Relaxed point defects in Bi4O4Se3 (Amm2)

Each is one defect in a periodic cell, named by the atoms that it adds and removes. Nearby atoms may have rearranged, and its site needn't be the most stable one. Unless it was free, the lattice is the bulk crystal's, which may come from another functional.

Zr in place of one Bi atom (Bi19O20Se15Zr, charge +3), loosely relaxed in r2SCAN:
55
Lattice="-8.3791 -1.9613 6.6411 -8.3791 -1.9613 -6.6411 8.3791 -7.8453 0" pbc="T T T"
Bi -4.2 -5.941 -6.373
O -4.199 -7.856 -5.178
O -4.201 -3.786 -5.133
Bi -1.906 -7.844 -4.233
Bi -6.448 -3.888 -4.105
Se 0.007 -5.873 -2.755
Se -8.411 -5.889 -2.664
Se -8.4 -1.97 -2.738
Se -5.405 -1.955 -1.967
Se -2.964 -1.985 -1.958
Se -2.996 -6.069 -1.925
Se -5.438 -6.034 -1.942
Se 3.006 -5.699 -1.938
Se -5.364 -10.168 -1.782
Se -11.388 -5.539 -1.771
Se -3.026 -10.213 -1.738
Bi -8.376 -7.845 -0.033
Bi -0.041 -7.841 -0.042
Bi -16.686 -3.905 -0.047
Bi -8.451 -3.942 -0.049
Bi 0.037 -3.928 -0.041
Bi 4.183 -7.851 0.13
Bi -4.185 -3.92 0.134
Bi -4.178 -7.782 0.264
Zr -12.57 -3.921 0.526
O 1.982 -7.862 1.029
O 6.399 -7.858 1.01
O -6.405 -3.914 1.007
O -1.988 -3.914 1.039
O -8.343 -9.815 1.118
O -0.068 -9.803 1.077
O -10.393 -7.889 1.138
O -6.366 -7.805 1.137
O -8.417 -5.873 1.116
O -0.003 -5.883 1.101
O 0.066 -1.96 1.077
O -2.029 -7.81 1.173
O 2.02 -3.964 1.164
O -14.621 -3.913 1.181
O -10.52 -3.933 1.187
O -4.19 -1.959 1.392
O -4.179 -9.944 1.499
O -4.176 -5.869 1.461
Bi -6.467 -1.964 2.303
Bi -1.912 -1.96 2.304
Bi -6.478 -5.891 2.414
Bi -1.933 -5.908 2.436
Bi 1.93 -5.862 2.43
Bi -6.456 -9.785 2.538
Bi -1.92 -9.842 2.544
Bi -10.307 -5.908 2.535
Se -8.351 -3.909 3.903
Se 0.037 -7.835 3.978
Se -2.931 -7.699 4.714
Se -5.344 -3.526 4.887

Zr in place of one Bi atom (Bi19O20Se15Zr, charge +2, atomic moments summing to 0.7 μB), loosely relaxed in r2SCAN:
55
Lattice="-8.3791 -1.9613 6.6411 -8.3791 -1.9613 -6.6411 8.3791 -7.8453 0" pbc="T T T"
Bi -4.202 -5.925 -6.425
O -4.199 -7.867 -5.169
O -4.196 -3.771 -5.21
Bi -1.92 -7.849 -4.211
Bi -6.432 -3.877 -4.13
Se 0.006 -9.8 -2.762
Se 0.007 -5.872 -2.768
Se -8.382 -5.869 -2.675
Se -5.403 -1.954 -1.968
Se -2.964 -1.983 -1.956
Se -5.421 -5.958 -1.942
Se -2.974 -6.006 -1.924
Se 2.981 -5.777 -1.94
Se -5.401 -9.975 -1.799
Se -11.351 -5.732 -1.805
Se -3.009 -10.049 -1.744
Bi -8.377 -7.844 -0.029
Bi -0.023 -7.839 -0.009
Bi -8.43 -3.929 -0.041
Bi 0.02 -3.931 -0.01
Bi 4.185 -7.859 0.177
Bi -4.175 -7.803 0.216
Bi -4.185 -3.914 0.178
Zr -12.57 -3.919 0.4
O -6.393 -3.911 1.05
O -8.35 -9.819 1.106
O -0.056 -9.802 1.093
O -10.396 -7.889 1.13
O 1.986 -7.859 1.089
O 6.388 -7.86 1.055
O -6.365 -7.802 1.128
O -8.412 -5.867 1.104
O -0.001 -5.883 1.127
O -14.615 -3.917 1.108
O -10.525 -3.931 1.117
O -1.99 -3.916 1.096
O 0.054 -1.96 1.092
O -2.032 -7.813 1.166
O 2.024 -3.961 1.159
O -4.188 -9.958 1.426
O -4.177 -5.859 1.473
O -4.189 -1.962 1.456
Bi -6.46 -5.883 2.436
Bi -6.455 -1.965 2.402
Bi -1.92 -1.961 2.405
Bi -1.94 -9.854 2.515
Bi -6.443 -9.794 2.51
Bi -10.317 -5.898 2.509
Bi -1.954 -5.912 2.475
Bi 1.951 -5.859 2.469
Se -8.378 -3.912 3.876
Se 0.007 -7.849 3.968
Se -2.955 -7.772 4.71
Se -5.36 -3.695 4.87
Bi -8.329 -1.956 6.602

W in place of one Bi atom (Bi19O20Se15W, charge +1), loosely relaxed in r2SCAN:
55
Lattice="-8.3791 -1.9613 6.6411 -8.3791 -1.9613 -6.6411 8.3791 -7.8453 0" pbc="T T T"
Bi -4.272 -5.873 -6.567
O -4.236 -7.874 -5.222
Bi -2.04 -7.857 -4.316
Bi 1.732 -7.676 -4.068
Bi -6.523 -3.832 -4.115
Se 0.048 -9.789 -2.836
Se -0.009 -5.903 -2.754
Se -8.175 -5.928 -2.684
Se 2.894 -5.756 -1.962
Se -5.339 -1.972 -1.989
Se -2.914 -1.993 -1.955
Se -10.888 -5.979 -1.892
Se -5.346 -6.046 -1.914
Se -2.853 -6.106 -1.841
Se -2.809 -10.363 -1.239
Se -5.758 -10.231 -1.173
Bi -8.037 -11.534 -0.318
Bi -8.888 -3.752 -0.34
Bi -8.412 -7.74 -0.054
Bi -0.055 -7.838 -0.014
Bi -0.014 -3.871 -0.009
Bi 4.178 -7.863 0.139
Bi -4.188 -7.792 0.097
Bi -4.195 -3.912 0.13
W -12.631 -3.816 0.572
O -8.427 -9.791 1.077
O -10.454 -7.869 1.128
O 1.959 -7.901 1.065
O 6.202 -7.839 1.133
O -6.444 -7.726 1.121
O 0.026 -5.878 1.078
O -8.47 -5.812 1.078
O -14.548 -4.026 1.127
O -10.643 -3.999 1.128
O 2.032 -3.981 1.109
O -1.985 -3.867 1.11
O -8.392 -2.019 1.069
O 0.039 -1.95 1.104
O -2.023 -7.865 1.169
O -6.19 -3.884 1.152
O -4.159 -5.902 1.448
O -12.552 -5.587 1.411
O -4.165 -1.952 1.403
O -4.235 -10.167 1.601
Bi -6.491 -5.785 2.341
Bi -6.415 -2.023 2.348
Bi -1.948 -1.892 2.315
Bi -10.329 -5.871 2.429
Bi 1.953 -5.847 2.389
Bi -2.042 -5.91 2.451
Bi -1.818 -9.769 2.62
Se -0.1 -7.885 3.878
Se -8.285 -3.876 3.887
Se -3.055 -7.814 4.608
Se -4.89 -3.56 5.081

W in place of one Bi atom (Bi19O20Se15W, charge -1), loosely relaxed in r2SCAN:
55
Lattice="-8.3791 -1.9613 6.6411 -8.3791 -1.9613 -6.6411 8.3791 -7.8453 0" pbc="T T T"
Bi -4.211 -5.787 -6.586
O -4.23 -7.913 -5.164
Bi -1.974 -7.898 -4.321
Bi 1.864 -7.855 -4.127
Bi -6.496 -3.869 -4.115
Se 0.078 -9.77 -2.896
Se -8.273 -5.891 -2.798
Se -0.01 -5.875 -2.704
Se -5.408 -1.975 -1.975
Se -2.991 -1.975 -1.971
Se -2.886 -6.073 -1.9
Se -5.362 -6.038 -1.943
Se 2.873 -5.719 -1.907
Se -5.679 -10.189 -1.264
Se -11.086 -5.519 -1.255
Se -2.672 -10.147 -1.231
Bi -8.902 -3.986 -0.357
Bi -16.248 -3.853 -0.363
Bi -0.08 -7.891 0.009
Bi -8.385 -7.845 -0.015
Bi 0.043 -3.881 0.004
Bi -4.191 -7.911 0.066
Bi 4.161 -7.84 0.185
Bi -4.187 -3.931 0.19
W -12.578 -3.923 0.427
O -8.356 -9.825 1.079
O -10.389 -7.953 1.107
O 1.952 -7.926 1.079
O -6.388 -7.745 1.113
O -8.414 -5.864 1.085
O -0.016 -5.88 1.093
O -1.987 -3.839 1.081
O -8.426 -1.991 1.124
O 0.025 -1.925 1.118
O 6.187 -7.874 1.157
O -2.051 -7.78 1.178
O 2.025 -3.993 1.163
O -14.536 -3.902 1.193
O -10.616 -3.948 1.203
O -6.205 -3.898 1.178
O -4.208 -1.957 1.439
O -4.182 -10.164 1.493
O -4.176 -5.842 1.464
O -12.594 -5.539 1.49
Bi -6.43 -5.84 2.334
Bi -6.483 -2.019 2.333
Bi -1.911 -1.901 2.33
Bi 1.963 -5.826 2.438
Bi -1.91 -9.877 2.533
Bi -1.977 -5.951 2.457
Bi -10.255 -5.883 2.51
Se -0.125 -7.804 3.848
Se -8.481 -3.945 3.751
Se -3.036 -7.714 4.699
Se -5.72 -3.593 5.395

W in place of one Bi atom (Bi19O20Se15W, charge -2, atomic moments summing to 1 μB), relaxed in r2SCAN:
55
Lattice="-8.3791 -1.9613 6.6411 -8.3791 -1.9613 -6.6411 8.3791 -7.8453 0" pbc="T T T"
Bi -4.206 -5.69 -6.519
O -4.198 -3.745 -5.152
O -4.218 -7.925 -5.13
Bi -1.937 -7.894 -4.304
Bi -6.411 -3.863 -4.112
Se -8.285 -1.94 -2.894
Se -8.278 -5.896 -2.812
Se -0.006 -5.87 -2.677
Se -5.356 -5.998 -1.977
Se -5.409 -1.968 -1.985
Se -2.991 -1.971 -1.979
Se -2.903 -6.028 -1.939
Se 2.893 -5.757 -1.945
Se -5.683 -10.179 -1.283
Se -11.074 -5.518 -1.269
Se -2.655 -10.114 -1.232
Bi -8.906 -3.979 -0.327
Bi -16.238 -3.857 -0.338
Bi -0.086 -7.882 0
Bi -8.385 -7.841 -0.013
Bi 0.057 -3.879 -0.005
Bi -4.191 -8.021 0.124
Bi 4.166 -7.82 0.213
Bi -4.188 -3.946 0.22
W -12.574 -3.919 0.302
O -8.346 -9.823 1.075
O -10.38 -7.948 1.117
O 1.949 -7.929 1.068
O -6.394 -7.741 1.123
O -8.422 -5.857 1.083
O -0.013 -5.876 1.09
O -1.977 -3.829 1.068
O -8.441 -1.988 1.115
O 0.043 -1.918 1.106
O 6.202 -7.87 1.163
O -2.057 -7.764 1.173
O 2.034 -3.997 1.158
O -14.48 -3.905 1.201
O -10.67 -3.938 1.215
O -6.22 -3.895 1.178
O -4.209 -1.955 1.447
O -4.199 -9.982 1.484
O -4.182 -5.812 1.509
Bi -6.516 -2.01 2.326
Bi -1.869 -1.903 2.324
Bi -6.46 -5.835 2.35
Bi -1.988 -9.87 2.534
Bi -6.438 -9.806 2.517
Bi -1.973 -5.951 2.475
Bi -10.329 -5.885 2.519
Bi 1.955 -5.809 2.461
Se -0.114 -7.787 3.836
Se -8.494 -3.926 3.753
Se -3.031 -7.742 4.669
Se -5.728 -3.609 5.393

W in place of one Bi atom (Bi19O20Se15W, charge +2, atomic moments summing to 0.9 μB), loosely relaxed in r2SCAN:
55
Lattice="-8.3791 -1.9613 6.6411 -8.3791 -1.9613 -6.6411 8.3791 -7.8453 0" pbc="T T T"
Bi 0.025 -9.799 -6.584
Bi -4.178 -5.918 -6.524
O -4.227 -3.879 -5.202
O -4.16 -7.782 -5.113
Bi -1.957 -7.877 -4.147
Bi -6.278 -7.68 -4.068
Bi -6.305 -3.848 -4.146
Bi -10.173 -3.861 -4.013
Se -0.122 -5.649 -2.817
Se -8.36 -5.915 -2.682
Se -0.123 -9.77 -2.534
Se -5.951 -10.305 -2.37
Se -3.527 -9.854 -2.237
Se -5.432 -5.955 -1.962
Se -11.341 -5.887 -1.984
Se -3.007 -5.857 -2.017
Se -5.175 -1.942 -1.974
Se -2.744 -1.976 -1.919
Se 2.518 -6.064 -1.337
Bi -8.365 -7.858 0.018
Bi 0.124 -7.844 0.029
Bi -8.366 -3.914 -0.02
Bi 4.191 -7.746 0.149
Bi 0.109 -3.942 0.069
Bi -4.115 -7.827 0.235
Bi -12.521 -3.915 0.15
Bi -4.053 -3.948 0.267
O -10.373 -3.769 0.956
O -10.417 -7.863 1.055
O -1.927 -7.913 1.09
O -8.331 -5.832 1.11
O -1.944 -3.93 1.138
O -8.313 -9.792 1.173
O -6.265 -7.886 1.15
O 6.434 -7.811 1.183
O 0.07 -5.892 1.187
O -14.718 -3.863 1.205
O 2.075 -3.855 1.239
O -6.316 -3.823 1.189
O -8.143 -1.962 1.227
O 0.076 -1.956 1.191
O 2.076 -8.243 1.275
O -4.104 -5.885 1.43
O -4.199 -9.817 1.469
O -4.427 -2.176 1.711
W -6.304 -2.107 2.199
Bi -1.938 -9.86 2.453
Bi -6.347 -9.787 2.461
Bi -10.374 -5.991 2.497
Bi -6.535 -5.897 2.534
Bi -1.915 -5.837 2.468
Se -8.11 -3.576 3.731
Se -0.564 -7.823 4.312
Se -5.391 -3.806 4.436
Se -3.057 -7.923 4.706

W in place of one Bi atom (Bi19O20Se15W, charge -3, atomic moments summing to 1.7 μB), relaxed in r2SCAN:
55
Lattice="-8.3791 -1.9613 6.6411 -8.3791 -1.9613 -6.6411 8.3791 -7.8453 0" pbc="T T T"
Bi -4.181 -5.736 -6.419
O -4.213 -8.007 -5.115
Bi -1.885 -7.906 -4.33
Bi -6.374 -3.873 -4.162
Se 0.111 -9.77 -2.865
Se -8.286 -5.893 -2.819
Se 0.002 -5.862 -2.672
Se -5.356 -6.008 -2.006
Se -2.905 -6.029 -1.954
Se -5.376 -2.026 -2.024
Se -2.969 -2.033 -2.02
Se 2.9 -5.779 -1.933
Se -5.675 -10.162 -1.294
Se -11.079 -5.495 -1.255
Se -2.64 -10.07 -1.222
Bi -8.908 -4.002 -0.363
Bi -16.204 -3.862 -0.37
Bi -8.315 -7.869 -0.039
Bi -0.117 -7.902 -0.023
Bi 0.016 -3.891 -0.032
Bi -4.179 -7.984 0.122
Bi 4.182 -7.843 0.217
Bi -4.184 -3.951 0.241
W -12.556 -3.879 0.294
O 1.942 -7.928 1.023
O -8.384 -5.862 1.039
O -8.301 -9.843 1.069
O -10.294 -7.985 1.052
O 6.236 -7.876 1.143
O -0.065 -5.897 1.082
O 1.963 -4.052 1.093
O -1.998 -3.832 1.096
O -8.423 -1.975 1.105
O 0.024 -1.922 1.077
O -6.36 -7.754 1.156
O -2.077 -7.767 1.18
O -14.472 -3.883 1.197
O -10.638 -3.915 1.199
O -6.204 -3.894 1.193
O -4.198 -1.96 1.438
O -4.182 -9.97 1.49
O -4.187 -5.818 1.515
O -12.547 -5.594 1.5
Bi -6.525 -2.001 2.321
Bi -1.84 -1.9 2.335
Bi -6.475 -5.839 2.363
Bi 1.932 -5.836 2.423
Bi -6.403 -9.811 2.538
Bi -1.971 -5.957 2.493
Bi -10.353 -5.874 2.485
Bi -1.985 -9.858 2.552
Se -8.455 -3.912 3.747
Se -0.115 -7.773 3.835
Se -3.042 -7.778 4.67
Se -5.695 -3.62 5.455

W in place of one Bi atom (Bi19O20Se15W, atomic moments summing to 0.9 μB), loosely relaxed in r2SCAN:
55
Lattice="-8.3791 -1.9613 6.6411 -8.3791 -1.9613 -6.6411 8.3791 -7.8453 0" pbc="T T T"
Bi -4.266 -5.881 -6.528
O -4.227 -7.886 -5.18
Bi -1.998 -7.847 -4.279
Bi -6.495 -3.823 -4.122
Se 0.072 -9.787 -2.813
Se -8.191 -5.94 -2.727
Se -0.003 -5.859 -2.709
Se -5.334 -1.957 -2.002
Se -2.864 -6.08 -1.864
Se -10.856 -5.959 -1.887
Se -5.349 -6.039 -1.934
Se 2.887 -5.731 -1.932
Se -2.91 -1.973 -1.943
Se -2.819 -10.305 -1.271
Se -5.815 -10.253 -1.209
Bi -8.097 -11.563 -0.27
Bi -8.917 -3.764 -0.333
Bi -8.391 -7.769 -0.029
Bi -0.049 -7.844 -0.027
Bi -0.012 -3.877 -0.016
Bi -4.183 -7.862 0.12
Bi 4.188 -7.857 0.166
Bi -4.188 -3.936 0.167
W -12.658 -3.823 0.517
O -8.415 -9.793 1.101
O -2.044 -7.87 1.146
O 1.959 -7.907 1.056
O -6.421 -7.752 1.124
O 0.019 -5.879 1.067
O -8.45 -5.838 1.102
O -10.645 -3.992 1.147
O 2.033 -3.97 1.12
O -1.986 -3.857 1.109
O -8.407 -2.023 1.064
O 0.049 -1.927 1.093
O -10.435 -7.876 1.152
O 6.229 -7.83 1.151
O -14.617 -3.934 1.195
O -6.169 -3.889 1.191
O -4.151 -5.907 1.437
O -12.589 -5.567 1.449
O -4.148 -1.938 1.426
O -4.253 -10.037 1.587
Bi -1.935 -1.893 2.32
Bi 1.934 -5.854 2.407
Bi -6.496 -5.815 2.356
Bi -6.472 -2.019 2.362
Bi -6.51 -9.738 2.529
Bi -10.319 -5.874 2.451
Bi -2.02 -5.944 2.457
Bi -1.93 -9.796 2.558
Se -0.132 -7.863 3.831
Se -8.281 -3.884 3.894
Se -3.047 -7.819 4.616
Se -4.867 -3.516 5.107

Fe in place of one Bi atom (Bi19FeO20Se15, charge -3, atomic moments summing to 3.9 μB), loosely relaxed in r2SCAN:
55
Lattice="-8.3791 -1.9613 6.6411 -8.3791 -1.9613 -6.6411 8.3791 -7.8453 0" pbc="T T T"
Bi -4.203 -5.886 -6.413
Fe -0.03 -9.803 -5.974
O -4.228 -7.69 -5.09
O -4.184 -3.89 -5.145
Bi -6.465 -3.967 -4.188
Bi -2.05 -7.902 -4.131
Se -0.327 -9.812 -2.707
Se -8.286 -5.846 -2.658
Se -0.011 -5.824 -2.721
Se -3.201 -9.821 -2.086
Se -11.195 -5.908 -1.968
Se -5.643 -9.816 -1.914
Se -5.36 -5.868 -1.915
Se -2.896 -5.903 -1.907
Se 2.912 -5.883 -1.908
Se -2.452 -2.121 -1.418
Se -5.916 -1.932 -1.404
Bi 0.222 -7.865 -0.108
Bi -8.241 -3.88 -0.067
Bi -0.293 -3.738 -0.146
Bi -8.38 -7.918 -0.032
Bi -4.196 -3.728 0.042
Bi 4.265 -8.028 0.078
Bi -4.164 -7.85 0.225
Bi -12.596 -3.914 0.249
O -8.357 -5.92 1.034
O 0.003 -5.856 0.99
O -8.382 -9.839 1.108
O 0.005 -9.778 1.082
O -6.401 -7.944 1.11
O -2.014 -7.944 1.078
O -10.37 -7.785 1.106
O -6.344 -3.973 1.135
O -10.387 -3.931 1.062
O 2.073 -3.825 1.144
O 0.029 -1.923 1.114
O 2.057 -7.752 1.154
O 6.365 -7.828 1.175
O -2.029 -3.983 1.189
O -14.768 -3.928 1.184
O -4.269 -9.838 1.508
O -4.145 -6.112 1.589
O -4.173 -1.958 1.562
Bi -6.456 -9.777 2.434
Bi -1.925 -5.968 2.385
Bi -10.218 -5.878 2.392
Bi 1.931 -5.82 2.381
Bi -1.814 -9.782 2.469
Bi -6.361 -5.832 2.487
Bi -1.993 -1.944 2.541
Bi -6.4 -1.949 2.553
Se -8.16 -3.888 3.748
Se -0.136 -7.915 3.869
Se -5.245 -3.901 4.566
Se -3.014 -7.904 4.688

Fe in place of one Bi atom (Bi19FeO20Se15, charge -1, atomic moments summing to 3.9 μB), loosely relaxed in r2SCAN:
55
Lattice="-8.3791 -1.9613 6.6411 -8.3791 -1.9613 -6.6411 8.3791 -7.8453 0" pbc="T T T"
Bi -4.187 -5.887 -6.424
Fe -8.38 -1.963 -5.931
O -4.157 -7.837 -5.145
O -4.222 -3.93 -5.148
Bi -1.975 -7.866 -4.146
Bi -6.401 -3.912 -4.149
Se -8.38 -5.924 -2.691
Se 0.006 -5.825 -2.692
Se 0.003 -9.789 -2.564
Se -5.435 -9.802 -1.963
Se -11.354 -5.905 -1.952
Se -5.411 -5.904 -1.957
Se 2.978 -5.858 -1.964
Se -2.937 -1.969 -1.952
Se -2.992 -9.818 -1.934
Se -2.961 -5.882 -1.946
Se -5.38 -1.95 -1.943
Bi -8.378 -7.924 0.002
Bi 0.009 -7.843 -0.036
Bi -8.389 -3.931 -0.036
Bi -0.002 -3.848 0.006
Bi 4.252 -7.855 0.22
Bi -4.189 -7.839 0.204
Bi -12.628 -3.921 0.221
Bi -4.186 -3.935 0.203
O -8.385 -9.846 1.143
O -0.001 -9.803 1.067
O -10.394 -7.877 1.139
O -6.38 -7.883 1.128
O -2.021 -7.847 1.098
O 2.04 -7.834 1.094
O -8.385 -5.929 1.078
O 0.004 -5.831 1.084
O -10.423 -3.936 1.099
O -6.363 -3.924 1.093
O -2.006 -3.89 1.134
O 2.016 -3.892 1.132
O 0.004 -1.924 1.15
O 6.373 -7.854 1.21
O -14.754 -3.921 1.203
O -4.217 -9.801 1.501
O -4.193 -5.885 1.481
O -4.163 -1.968 1.502
Bi -6.41 -9.786 2.488
Bi -1.923 -9.842 2.489
Bi -10.277 -5.88 2.493
Bi -1.919 -5.939 2.493
Bi 1.906 -5.901 2.489
Bi -6.456 -5.841 2.49
Bi -1.965 -1.995 2.491
Bi -6.452 -1.939 2.485
Se -0.013 -7.838 3.832
Se -8.363 -3.905 3.829
Se -2.964 -7.87 4.673
Se -5.413 -3.917 4.662

Fe in place of one Bi atom (Bi19FeO20Se15, charge -2, atomic moments summing to 4.6 μB), loosely relaxed in r2SCAN:
55
Lattice="-8.3791 -1.9613 6.6411 -8.3791 -1.9613 -6.6411 8.3791 -7.8453 0" pbc="T T T"
Bi -4.129 -5.815 -6.505
O -4.218 -7.91 -5.17
O -4.136 -4.006 -5.073
Bi -1.826 -7.962 -4.285
Bi -6.317 -3.939 -4.108
Se -8.168 -5.787 -2.878
Se 0.045 -5.835 -2.699
Se -8.56 -2.028 -2.652
Se -5.26 -5.866 -2.112
Se -3.127 -1.962 -2.072
Se -2.833 -5.953 -1.983
Se 2.944 -5.816 -1.951
Se -5.561 -1.945 -1.966
Se -5.818 -9.805 -1.848
Se -3.474 -10.279 -1.394
Se -10.801 -5.84 -1.303
Bi -16.016 -3.987 -0.319
Bi -8.805 -4.084 -0.176
Bi -0.02 -7.863 -0.05
Bi -8.462 -7.869 -0.042
Bi 0.098 -3.857 -0.046
Bi -4.178 -7.832 0.242
Bi 4.177 -7.841 0.211
Bi -4.209 -3.924 0.207
Fe -12.469 -4.382 0.289
O 0.024 -5.844 1.045
O -1.947 -3.847 1.026
O -8.457 -1.992 1.023
O -8.33 -9.844 1.053
O 1.966 -7.921 1.085
O -6.392 -7.734 1.133
O -2 -7.729 1.085
O -8.394 -5.882 1.113
O -6.303 -3.956 1.111
O 2.068 -3.93 1.119
O -14.295 -3.811 1.099
O 0.064 -1.842 1.051
O -10.357 -7.974 1.155
O 6.165 -7.913 1.214
O -10.658 -3.917 1.153
O -4.292 -2.006 1.438
O -4.14 -5.808 1.499
O -4.206 -9.368 1.792
Bi -6.527 -2.029 2.291
Bi -1.888 -5.878 2.415
Bi -6.515 -5.843 2.418
Bi 2.014 -5.819 2.432
Bi -1.811 -1.91 2.378
Bi -2.058 -9.845 2.492
Bi -6.302 -9.718 2.45
Bi -10.37 -5.937 2.576
Se -0.11 -7.753 3.834
Se -8.555 -3.932 3.816
Se -2.981 -7.801 4.68
Se -5.632 -3.683 5.246

Fe in place of one Bi atom (Bi19FeO20Se15, atomic moments summing to 4.7 μB), loosely relaxed in r2SCAN:
55
Lattice="-8.3791 -1.9613 6.6411 -8.3791 -1.9613 -6.6411 8.3791 -7.8453 0" pbc="T T T"
Bi -4.188 -5.885 -6.461
Fe -8.379 -1.963 -5.507
O -4.168 -7.831 -5.167
O -4.21 -3.937 -5.168
Bi -2.043 -7.785 -4.126
Bi -6.335 -3.991 -4.127
Se 0.003 -9.799 -2.867
Se -8.393 -5.93 -2.69
Se 0.016 -5.822 -2.684
Se -5.424 -9.819 -1.959
Se 3.013 -5.864 -1.954
Se -2.985 -9.807 -1.934
Se -11.381 -5.916 -1.937
Se -5.417 -5.903 -1.936
Se -2.961 -5.875 -1.928
Se -5.387 -1.965 -1.942
Se -2.948 -1.96 -1.949
Bi -8.376 -7.936 -0.002
Bi 0.007 -7.806 -0.029
Bi -8.388 -3.964 -0.03
Bi -0.002 -3.835 -0.004
Bi 4.257 -7.852 0.223
Bi -4.173 -7.83 0.196
Bi -12.633 -3.923 0.224
Bi -4.205 -3.942 0.195
O 0 -9.804 1.042
O -10.398 -7.857 1.111
O -6.367 -7.854 1.11
O -2.004 -7.832 1.084
O 2.032 -7.826 1.078
O -8.384 -5.913 1.053
O 0.004 -5.849 1.053
O -10.415 -3.945 1.082
O -6.379 -3.939 1.082
O -2.019 -3.921 1.11
O 2.018 -3.913 1.103
O -8.38 -9.849 1.159
O 6.379 -7.85 1.243
O -14.762 -3.926 1.238
O -0.004 -1.921 1.166
O -4.198 -9.791 1.48
O -4.192 -5.883 1.469
O -4.183 -1.978 1.479
Bi -1.912 -9.838 2.477
Bi -6.335 -9.714 2.517
Bi -10.292 -5.869 2.48
Bi -1.933 -5.938 2.487
Bi 1.919 -5.907 2.477
Bi -6.441 -5.838 2.484
Bi -2.04 -2.064 2.519
Bi -6.464 -1.939 2.472
Se 0.016 -7.844 3.835
Se -8.389 -3.904 3.834
Se -2.924 -7.878 4.693
Se -5.445 -3.895 4.68

Fe in place of one Bi atom (Bi19FeO20Se15, charge +1, atomic moments summing to 3.9 μB), loosely relaxed in r2SCAN:
55
Lattice="-8.3791 -1.9613 6.6411 -8.3791 -1.9613 -6.6411 8.3791 -7.8453 0" pbc="T T T"
Bi 0.014 -9.792 -6.566
Bi -4.144 -5.838 -6.358
O -4.168 -7.798 -5.155
O -4.15 -3.902 -5.05
Bi -1.908 -7.813 -4.145
Bi -10.34 -3.864 -4.062
Bi -6.401 -3.919 -4.073
Se -8.335 -5.75 -2.668
Se 0.066 -5.813 -2.638
Se -0.444 -9.792 -2.448
Se -4.219 -10.006 -2.324
Se 3.057 -5.851 -2.012
Se -3.121 -1.948 -2.016
Se -2.891 -5.956 -1.897
Se -5.337 -5.934 -1.946
Se -11.204 -5.843 -1.873
Se -5.595 -1.941 -1.921
Bi -8.363 -7.797 0.048
Bi 0.063 -7.821 0.012
Bi -8.327 -3.891 0.031
Bi 0.013 -3.882 0.062
Bi 4.25 -7.772 0.173
Bi -4.128 -3.912 0.162
Bi -4.117 -7.835 0.275
Bi -12.498 -3.91 0.372
O -6.297 -7.822 1.124
O 2.096 -7.773 1.102
O -6.284 -3.91 1.146
O -2.009 -3.923 1.141
O -8.382 -9.75 1.186
O -10.357 -7.794 1.206
O -1.938 -7.848 1.168
O 6.361 -7.821 1.179
O -8.341 -5.831 1.191
O 0.06 -5.847 1.175
O -14.726 -3.884 1.193
O 2.053 -3.912 1.194
O -10.336 -3.827 1.185
O -8.185 -1.921 1.171
O -0.007 -1.913 1.224
O -4.257 -1.946 1.322
O -4.137 -5.925 1.497
O -4.187 -9.783 1.572
Fe -6.212 -1.924 1.733
Bi -6.341 -9.73 2.517
Bi -1.909 -5.857 2.476
Bi 2.044 -5.88 2.461
Bi -6.348 -5.812 2.481
Bi -1.754 -9.794 2.599
Bi -10.249 -5.895 2.577
Se 0.098 -7.671 4.093
Se -8.428 -3.837 4.113
Se -6.236 -1.516 4.147
Se -2.885 -7.79 4.726
Se -5.251 -4.025 4.754

Fe in place of one Bi atom (Bi19FeO20Se15, charge -4, atomic moments summing to 4.7 μB), relaxed in r2SCAN:
55
Lattice="-8.3791 -1.9613 6.6411 -8.3791 -1.9613 -6.6411 8.3791 -7.8453 0" pbc="T T T"
O -4.121 -3.897 -5.09
O -4.144 -8.058 -4.999
Bi -1.931 -7.962 -4.294
Bi -6.398 -3.894 -4.08
Se -8.228 -2.076 -2.955
Se -8.326 -5.898 -2.761
Se -0.002 -5.88 -2.699
Se -5.373 -6.003 -1.965
Se -2.944 -5.901 -2.038
Se 2.941 -5.878 -2.041
Se -5.402 -1.991 -2.026
Se -2.994 -1.943 -2.031
Se -5.435 -10.421 -1.362
Se -2.36 -9.468 -1.423
Se -11.304 -5.292 -1.354
Bi -9.064 -4.037 -0.371
Bi -16.067 -3.801 -0.38
Bi -0.24 -7.889 -0.117
Bi 0.255 -3.874 -0.135
Bi -8.378 -7.844 -0.04
Bi -4.19 -8.106 0.086
Bi -12.555 -7.584 0.085
Bi 4.208 -7.841 0.249
Bi -4.214 -3.929 0.249
Fe -12.565 -3.921 0.571
O -8.28 -9.887 0.946
O -8.473 -5.796 0.954
O -0.056 -9.738 1.084
O -10.274 -7.924 1.142
O 2.045 -7.883 1.107
O 6.262 -7.906 1.143
O -6.481 -7.772 1.141
O -2.094 -7.636 1.114
O -0.004 -5.881 1.136
O 2.097 -4.134 1.106
O -2.069 -3.886 1.112
O 0.056 -2.027 1.07
O -14.457 -4.004 1.226
O -6.262 -3.865 1.162
O -10.671 -3.844 1.231
O -4.203 -1.957 1.417
O -4.254 -9.833 1.547
O -4.238 -5.684 1.632
Bi -1.814 -1.969 2.294
Bi -6.551 -1.95 2.299
Bi 1.954 -5.926 2.416
Bi -6.446 -5.777 2.354
Bi -1.957 -5.835 2.416
Bi -6.393 -9.766 2.489
Bi -10.358 -5.929 2.493
Bi -1.977 -9.836 2.568
Se -8.539 -3.802 3.708
Se -0.057 -7.812 3.902
Se -3.008 -7.736 4.681
Se -6.007 -4.28 5.208
